Relaxed crystal structures

Cs3Cu5O4 (C2/m), relaxed in r2SCAN:
{"group": "I2/m", "cell": {"a": 9.545, "b": 10.832, "c": 6.051, "beta": 104.89}, "sites": [["Cs", "4f", 0.25, 0.25, 0.75], ["Cs", "2b", 0, 0.5, 0], ["Cu", "8j", 0.089, 0.1195, 0.2006], ["Cu", "2c", 0, 0, 0.5], ["O", "4i", 0.1724, 0, 0.4144], ["O", "4g", 0, 0.2353, 0]]}

Cs2CuAuO2 (P42/mnm), relaxed in r2SCAN+U:
{"group": "P4_2/mnm", "cell": {"a": 9.974, "c": 6.192}, "sites": [["Cs", "8i", 0.5048, 0.2001, 0], ["Cu", "4f", 0.1456, 0.1456, 0], ["Au", "4g", 0.1314, 0.8686, 0], ["O", "8i", 0.2741, 0.0139, 0]]}

CsTlCu2O2 (P-4), relaxed in r2SCAN+U:
{"group": "P-4", "cell": {"a": 9.362, "c": 6.143}, "sites": [["Tl", "4h", 0.2857, -0.026, 0.4715], ["Cs", "4h", 0.2006, 0.5009, 0.0203], ["Cu", "4h", 0.1372, 0.1303, 0.0026], ["Cu", "4h", 0.3847, 0.3411, 0.4968], ["O", "4h", 0.2681, -0.0077, 0.0807], ["O", "4h", 0.2281, 0.4557, 0.5368]]}

Cs2TlCu3O3 (I-4), relaxed in r2SCAN+U:
{"group": "I-4", "cell": {"a": 9.563, "c": 18.26}, "sites": [["Tl", "8g", 0.2832, -0.0388, -0.012], ["Cs", "8g", 0.1959, 0.5006, -0.1612], ["Cs", "8g", 0.5025, -0.2082, -0.1699], ["Cu", "8g", 0.3905, 0.342, -0.0005], ["Cu", "8g", 0.1363, 0.1299, -0.1605], ["Cu", "8g", 0.1313, -0.1354, -0.161], ["O", "8g", 0.2345, 0.4508, 0.0105], ["O", "8g", 0.2732, -0.0058, -0.1512], ["O", "8g", -0.005, -0.2656, -0.1744]]}

Cs4Cu2HgO4 (C2/m), relaxed in r2SCAN+U:
{"group": "C2/m", "cell": {"a": 13.457, "b": 14.018, "c": 6.343, "beta": 107.31}, "sites": [["Cs", "8j", 0.3743, 0.1595, 0.1046], ["Cs", "8j", 0.1473, 0.1548, 0.4844], ["Cu", "4i", 0.1323, 0, 0.9589], ["Cu", "4g", 0, 0.1236, 0], ["Hg", "4i", 0.3837, 0, 0.6125], ["O", "8j", 0.1301, 0.1303, 0.9589], ["O", "8j", 0.3802, 0.1404, 0.6157]]}

Rb4Cu2HgO4 (C2/m), relaxed in r2SCAN+U:
{"group": "C2/m", "cell": {"a": 12.863, "b": 13.807, "c": 5.891, "beta": 107.01}, "sites": [["Rb", "8j", 0.3775, 0.1639, 0.114], ["Rb", "8j", 0.1536, 0.1586, 0.4947], ["Cu", "4i", 0.1426, 0, 0.9734], ["Cu", "4g", 0, 0.1241, 0], ["Hg", "4i", 0.3841, 0, 0.6199], ["O", "8j", 0.139, 0.1323, 0.9729], ["O", "8j", 0.3818, 0.1428, 0.6242]]}

Rb4Cu2HgO4 (Pbam), relaxed in r2SCAN+U:
{"group": "Pbam", "cell": {"a": 11.626, "b": 6.419, "c": 13.736}, "sites": [["Rb", "8i", 0.1138, 0.7157, 0.1638], ["Rb", "8i", 0.1563, 0.1283, 0.3418], ["Cu", "4h", 0.1041, 0.7142, 0.5], ["Cu", "4f", 0, 0.5, 0.3727], ["Hg", "4g", 0.1351, 0.2183, 0], ["O", "8i", 0.1036, 0.7147, 0.3667], ["O", "8i", 0.1341, 0.2207, 0.1432]]}

Rb4Cu2HgO4 (P21/c), relaxed in r2SCAN+U:
{"group": "P2_1/c", "cell": {"a": 13.699, "b": 11.254, "c": 6.745, "beta": 89.6}, "sites": [["Rb", "4e", 0.1652, 0.1127, 0.7423], ["Rb", "4e", 0.8377, 0.1076, 0.6921], ["Rb", "4e", 0.3466, 0.1569, 0.1257], ["Rb", "4e", 0.665, 0.1575, 0.111], ["Cu", "4e", 0.5016, 0.0943, 0.7231], ["Cu", "4e", 0.3722, -0.001, 0.5074], ["Hg", "4e", 0.0002, 0.1386, 0.2122], ["O", "4e", 0.3681, 0.0926, 0.7301], ["O", "4e", 0.6351, 0.0941, 0.7155], ["O", "4e", 0.1421, 0.1346, 0.1644], ["O", "4e", 0.8588, 0.1408, 0.2656]]}

Rb4Cu2HgO4 (Pmna), relaxed in r2SCAN+U:
{"group": "Pmna", "cell": {"a": 13.787, "b": 5.935, "c": 12.276}, "sites": [["Rb", "8i", 0.336, 0.8243, 0.1247], ["Rb", "8i", 0.1592, 0.3761, 0.1512], ["Cu", "4e", 0.1224, 0, 0], ["Cu", "4h", 0, 0.8525, 0.137], ["Hg", "4h", 0.5, 0.3165, 0.1174], ["O", "8i", 0.1323, 0.8544, 0.1328], ["O", "8i", 0.3571, 0.3133, 0.12]]}
